Relaxed crystal structures

Hf2Zr3Si3 (P63/mcm), relaxed in r2SCAN:
{"group": "P6_3/mcm", "cell": {"a": 7.94, "c": 5.537}, "sites": [["Hf", "4d", "1/3", "2/3", 0], ["Zr", "6g", 0.2537, 0, 0.25], ["Si", "6g", 0.6087, 0, 0.25]]}
